Ti6InGe (P-6m2)

The starting structure is a guess, made by putting other elements into a known structure and scaling its cell.

The geometry is from r2SCAN (our DFT code, 500 eV cutoff) under symmetry constraints. Values from the hybrid HSE06 (our DFT code) follow a separate relaxation.

Computing times, on virtual CPUs of a shared AMD EPYC server
Method | k-points | One run
r2SCAN (our DFT code) | 7×7×8 | 50 s on 1 CPU
SCAN+rVV10 (VASP) | 7×7×8 | not given
MS2 (VASP) | 7×7×8 | not given
HSE06 (our DFT code) | 6×6×7 | 60 s on 4 CPUs
HISS (our DFT code) | 6×6×7 | 70 s on 4 CPUs
One run is the wall time to compute the 8-atom cell from scratch, at fixed geometry with those k-points, plus any analysis of its bands, orbitals and charges, which differs between methods.

The resistivity is only the part that phonons cause in a perfect, ordered crystal, by the Boltzmann equation with harmonic phonons and no thermal expansion. In tests, half of 74 compounds measured 1.1 to 2 times r2SCAN's value, or 1.2 to 2.1 times PBEsol's, in part from their defects. A quarter measured more, carbides often several times as much, and a few about a third less than was computed. With a mean free path under about 3 nm a real metal's resistivity begins to saturate. That is left out, and may be why PBEsol puts titanium's and vanadium's about 25% high. Vanadium's is 60% high in r2SCAN, which makes its coupling too strong. The mean over directions is the inverse of the mean conductivity, and is near a polycrystal's value. HSE06 tends to make a metal's bands too wide and its moments too large, so a GGA is often nearer to measurement.

Property | Method and value
Formation energy (eV/atom) | r2SCAN gives −0.301, HSE06 gives −0.278
Volume per atom (Å³) | r2SCAN gives 16.94, HSE06 gives 16.80
Resistivity from phonons at 300 K (mean over directions), in μΩ cm | r2SCAN gives 106.9

It has no band gap in r2SCAN, and the states at the Fermi level are mainly Ti d. It has none in HSE06 or HISS either.

At 0 K, r2SCAN finds no imaginary vibration in a supercell of 96 atoms, though the machine-learned potential MACE-MPA-0 finds almost no stiffness against one strain.

{"space_group": "P-6m2 (No. 187)", "abc_angstrom": [5.781, 5.781, 4.684], "angles": [90, 90, 120], "sites": [["Ti", "3j", 0.1629, 0.3257, 0], ["Ti", "3k", 0.002, 0.501, 0.5], ["Ge", "1b", 0, 0, 0.5], ["In", "1e", 0.6667, 0.3333, 0]]}